Relaxed crystal structures

LaGeP2 (P4/mbm), relaxed in r2SCAN+rVV10:
{"group": "P4/mbm", "cell": {"a": 6.823, "c": 3.555}, "sites": [["La", "2a", 0, 0, 0], ["Ge", "2d", 0, 0.5, 0], ["P", "4h", 0.1811, 0.6811, 0.5]]}

LaGeP2 (C2/m), relaxed in r2SCAN+rVV10:
{"group": "C2/m", "cell": {"a": 9.218, "b": 7.397, "c": 5.531, "beta": 112.25}, "sites": [["La", "4i", 0.6593, 0, 0.329], ["Ge", "4i", 0.0111, 0, 0.2281], ["P", "8j", 0.8523, 0.2634, 0.1891]]}

LaGeP2 (P21/m), relaxed in r2SCAN+rVV10:
{"group": "P2_1/m", "cell": {"a": 4.261, "b": 3.877, "c": 21.925, "beta": 97.88}, "sites": [["P", "2e", 0.5224, 0.75, 0.0268], ["La", "2e", 0.0595, 0.25, 0.0813], ["P", "2e", 0.3201, 0.75, 0.189], ["P", "2e", 0.5994, 0.25, 0.1807], ["La", "2e", 0.8537, 0.75, 0.2862], ["P", "2e", 0.3908, 0.25, 0.3418], ["Ge", "2e", 0.438, 0.75, 0.4094], ["Ge", "2e", 0.9777, 0.75, 0.4664]]}

LaGeP2 (P-1), no spin, relaxed in r2SCAN+rVV10:
{"group": "P-1", "cell": {"a": 5.569, "b": 5.791, "c": 22.79, "alpha": 92.5, "beta": 97.22, "gamma": 88.55}, "sites": [["P", "2i", 0.6335, -0.0021, 0.04], ["P", "2i", 0.1304, 0.5065, 0.0403], ["La", "2i", 0.1659, 0.0118, 0.0876], ["La", "2i", 0.6605, 0.505, 0.0799], ["P", "2i", 0.0104, 0.3601, 0.1919], ["P", "2i", 0.4163, 0.3611, 0.1913], ["P", "2i", 0.5032, 0.7507, 0.189], ["P", "2i", 0.9083, 0.748, 0.188], ["La", "2i", 0.7612, 0.0946, 0.2848], ["La", "2i", 0.2684, 0.5993, 0.2984], ["P", "2i", 0.2938, 0.1031, 0.3437], ["P", "2i", 0.7935, 0.6065, 0.3463], ["Ge", "2i", 0.0715, 0.3552, 0.4061], ["Ge", "2i", 0.5813, 0.8691, 0.407], ["Ge", "2i", 0.8589, 0.1241, 0.47], ["Ge", "2i", 0.36, 0.617, 0.4668]]}

LaGeP2 (P-1), relaxed in r2SCAN+rVV10:
{"group": "P-1", "cell": {"a": 7.547, "b": 4.065, "c": 12.523, "alpha": 92.24, "beta": 98.63, "gamma": 90}, "sites": [["Ge", "2i", 0.9378, 0.7549, 0.0414], ["Ge", "2i", 0.5828, 0.755, 0.0412], ["P", "2i", 0.051, 0.7695, 0.2227], ["P", "2i", 0.5589, 0.7699, 0.2224], ["La", "2i", 0.8258, 0.2795, 0.3073], ["La", "2i", 0.324, 0.2767, 0.2971], ["P", "2i", 0.8723, 0.8294, 0.4953], ["P", "2i", 0.3738, 0.8282, 0.4903]]}

LaP2 (P21/c), no spin, relaxed in r2SCAN+rVV10:
{"group": "P2_1/c", "cell": {"a": 4.14, "b": 6.65, "c": 10.281, "beta": 105.62}, "sites": [["La", "4e", 0.9191, 0.3179, 0.14], ["P", "4e", 0.4672, 0.6661, 0.163], ["P", "4e", 0.6894, 0.8793, 0.0462]]}

LaGeP2 (P1), relaxed in r2SCAN+rVV10:
{"group": "P1", "cell": {"a": 4.09, "b": 6.634, "c": 13.5, "alpha": 96.39, "beta": 90.96, "gamma": 90.15}, "sites": [["La", "1a", 0.839, 0.335, 0.103], ["La", "1a", 0.191, 0.6588, 0.8921], ["La", "1a", 0.5062, 0.2954, 0.4727], ["La", "1a", 0.8554, 0.8711, 0.2633], ["P", "1a", 0.3669, 0.6843, 0.1154], ["P", "1a", 0.6409, 0.2881, 0.8795], ["P", "1a", 0.6752, 0.8811, 0.033], ["P", "1a", 0.3362, 0.1044, 0.9683], ["P", "1a", 0.0874, 0.9338, 0.488], ["P", "1a", 0.3273, 0.2151, 0.2505], ["P", "1a", 0.3625, 0.7032, 0.3974], ["P", "1a", 0.0216, 0.4502, 0.3328], ["Ge", "1a", 0.2407, 0.9268, 0.6577], ["Ge", "1a", 0.943, 0.4452, 0.6493], ["Ge", "1a", 0.4361, 0.276, 0.7174], ["Ge", "1a", 0.7383, 0.7776, 0.7272]]}

LaGeP2 (P1), relaxed in r2SCAN+rVV10:
{"group": "P1", "cell": {"a": 4.092, "b": 6.72, "c": 66.098, "alpha": 89.04, "beta": 88.84, "gamma": 89.97}, "sites": [["La", "1a", 0.82, 0.315, 0.021], ["La", "1a", 0.4617, 0.1666, 0.0959], ["La", "1a", 0.1049, 0.2898, 0.1709], ["La", "1a", 0.748, 0.1419, 0.2458], ["La", "1a", 0.3908, 0.2651, 0.3208], ["La", "1a", 0.0337, 0.1172, 0.3957], ["La", "1a", 0.6765, 0.2403, 0.4707], ["La", "1a", 0.3195, 0.0926, 0.5457], ["La", "1a", 0.9616, 0.2159, 0.6206], ["La", "1a", 0.5673, 0.0757, 0.6956], ["La", "1a", 0.2214, 0.6951, 0.9786], ["La", "1a", 0.824, 0.8092, 0.0536], ["La", "1a", 0.4669, 0.6614, 0.1286], ["La", "1a", 0.1097, 0.7844, 0.2036], ["La", "1a", 0.7527, 0.6366, 0.2785], ["La", "1a", 0.3955, 0.7597, 0.3535], ["La", "1a", 0.0385, 0.6119, 0.4284], ["La", "1a", 0.6813, 0.735, 0.5034], ["La", "1a", 0.3247, 0.5871, 0.5784], ["La", "1a", 0.9668, 0.7105, 0.6533], ["P", "1a", 0.3515, 0.6624, 0.0236], ["P", "1a", 0.9942, 0.8173, 0.0989], ["P", "1a", 0.6371, 0.6383, 0.1739], ["P", "1a", 0.2801, 0.7926, 0.2489], ["P", "1a", 0.9231, 0.6135, 0.3238], ["P", "1a", 0.5659, 0.7679, 0.3988], ["P", "1a", 0.2089, 0.5887, 0.4738], ["P", "1a", 0.8519, 0.7433, 0.5488], ["P", "1a", 0.4945, 0.5641, 0.6237], ["P", "1a", 0.1727, 0.7036, 0.6992], ["P", "1a", 0.6312, 0.3164, 0.9749], ["P", "1a", 0.2918, 0.1581, 0.0506], ["P", "1a", 0.9343, 0.3131, 0.1255], ["P", "1a", 0.5775, 0.1337, 0.2005], ["P", "1a", 0.2204, 0.2882, 0.2755], ["P", "1a", 0.8633, 0.109, 0.3504], ["P", "1a", 0.5062, 0.2634, 0.4254], ["P", "1a", 0.1492, 0.0844, 0.5004], ["P", "1a", 0.792, 0.2387, 0.5753], ["P", "1a", 0.4342, 0.0585, 0.6505], ["P", "1a", 0.6708, 0.8802, 0.0071], ["P", "1a", 0.301, 0.6062, 0.0816], ["P", "1a", 0.9445, 0.8549, 0.1566], ["P", "1a", 0.5875, 0.5815, 0.2315], ["P", "1a", 0.2305, 0.8301, 0.3065], ["P", "1a", 0.8734, 0.5568, 0.3815], ["P", "1a", 0.5163, 0.8054, 0.4565], ["P", "1a", 0.1594, 0.5322, 0.5314], ["P", "1a", 0.8027, 0.7805, 0.6064], ["P", "1a", 0.4559, 0.5029, 0.68], ["P", "1a", 0.3332, 0.117, 0.9943], ["P", "1a", 0.9833, 0.3692, 0.0678], ["P", "1a", 0.6269, 0.0963, 0.1428], ["P", "1a", 0.27, 0.3448, 0.2178], ["P", "1a", 0.9129, 0.0715, 0.2928], ["P", "1a", 0.5558, 0.3201, 0.3678], ["P", "1a", 0.1988, 0.0468, 0.4427], ["P", "1a", 0.8417, 0.2955, 0.5177], ["P", "1a", 0.4849, 0.022, 0.5927], ["P", "1a", 0.1171, 0.2706, 0.6672], ["Ge", "1a", 0.4002, 0.6957, 0.7325], ["Ge", "1a", 0.9928, 0.1958, 0.7305], ["Ge", "1a", 0.4755, 0.0362, 0.7456], ["Ge", "1a", 0.9057, 0.5236, 0.7447], ["Ge", "1a", 0.4261, 0.0139, 0.7825], ["Ge", "1a", 0.8921, 0.514, 0.782], ["Ge", "1a", 0.3911, 0.352, 0.7946], ["Ge", "1a", 0.9193, 0.8497, 0.7946], ["Ge", "1a", 0.3844, 0.3464, 0.8317], ["Ge", "1a", 0.9041, 0.8471, 0.8317], ["Ge", "1a", 0.4002, 0.684, 0.844], ["Ge", "1a", 0.8803, 0.1836, 0.8443], ["Ge", "1a", 0.3951, 0.6784, 0.881], ["Ge", "1a", 0.865, 0.1776, 0.8814], ["Ge", "1a", 0.3579, 0.0138, 0.8938], ["Ge", "1a", 0.8944, 0.5157, 0.8934], ["Ge", "1a", 0.3053, 0.0039, 0.9309], ["Ge", "1a", 0.8797, 0.5222, 0.9304], ["Ge", "1a", 0.3915, 0.3409, 0.9426], ["Ge", "1a", 0.7916, 0.8515, 0.9456]]}

LaGeP2 (P-1), relaxed in r2SCAN+rVV10:
{"group": "P-1", "cell": {"a": 4.118, "b": 4.023, "c": 11.042, "alpha": 96.03, "beta": 76.57, "gamma": 91.56}, "sites": [["P", "2i", 0.0503, 0.1385, 0.0858], ["La", "2i", 0.5065, 0.6735, 0.1729], ["P", "2i", 0.8471, 0.7159, 0.3889], ["Ge", "2i", 0.21, 0.2229, 0.3914]]}

LaGeP2 (P1), relaxed in r2SCAN+rVV10:
{"group": "P1", "cell": {"a": 5.734, "b": 5.884, "c": 10.722, "alpha": 90.28, "beta": 98.52, "gamma": 91.03}, "sites": [["La", "1a", 0.292, 0, 0.178], ["La", "1a", 0.787, 0.4891, 0.153], ["La", "1a", 0.9531, 0.0006, 0.8329], ["La", "1a", 0.446, 0.5095, 0.8085], ["P", "1a", 0.7485, -0.0082, 0.0826], ["P", "1a", 0.2566, 0.5008, 0.0772], ["P", "1a", 0.4833, 1.0085, 0.9099], ["P", "1a", 0.9914, 0.5005, 0.9039], ["Ge", "1a", 0.1437, 0.3474, 0.3881], ["P", "1a", 0.56, 0.3284, 0.3855], ["Ge", "1a", 0.6362, 0.7397, 0.3901], ["P", "1a", 0.0635, 0.7482, 0.3854], ["Ge", "1a", 0.2003, 0.8501, 0.597], ["P", "1a", 0.6182, 0.8309, 0.6012], ["Ge", "1a", 0.6931, 0.2423, 0.5964], ["P", "1a", 0.1225, 0.2506, 0.5993]]}

LaGeP2 (P21), relaxed in r2SCAN+rVV10:
{"group": "P2_1", "cell": {"a": 5.771, "b": 5.885, "c": 10.603, "beta": 96.93}, "sites": [["La", "2a", 0.1654, 0, 0.174], ["La", "2a", 0.3321, 0.0019, 0.827], ["Ge", "2a", 0.0365, 0.3116, 0.3978], ["Ge", "2a", 0.4188, 0.6892, 0.3981], ["P", "2a", 0.0054, 0.226, 0.6103], ["P", "2a", 0.1597, 0.499, 0.0891], ["P", "2a", 0.3388, 0.503, 0.9151], ["P", "2a", 0.4551, 0.2711, 0.3887]]}

LaGeP2 (P-1), relaxed in r2SCAN+rVV10:
{"group": "P-1", "cell": {"a": 5.736, "b": 5.884, "c": 10.725, "alpha": 88.83, "beta": 98.6, "gamma": 91.44}, "sites": [["La", "2i", 0.9231, 0.74, 0.1834], ["La", "2i", 0.4156, 0.2323, 0.1611], ["P", "2i", 0.3792, 0.7391, 0.0887], ["P", "2i", 0.8857, 0.2434, 0.0846], ["Ge", "2i", 0.7754, 0.0702, 0.3926], ["P", "2i", 0.1979, 0.0429, 0.3924], ["Ge", "2i", 0.2567, 0.4536, 0.397], ["P", "2i", 0.7052, 0.4703, 0.3871]]}
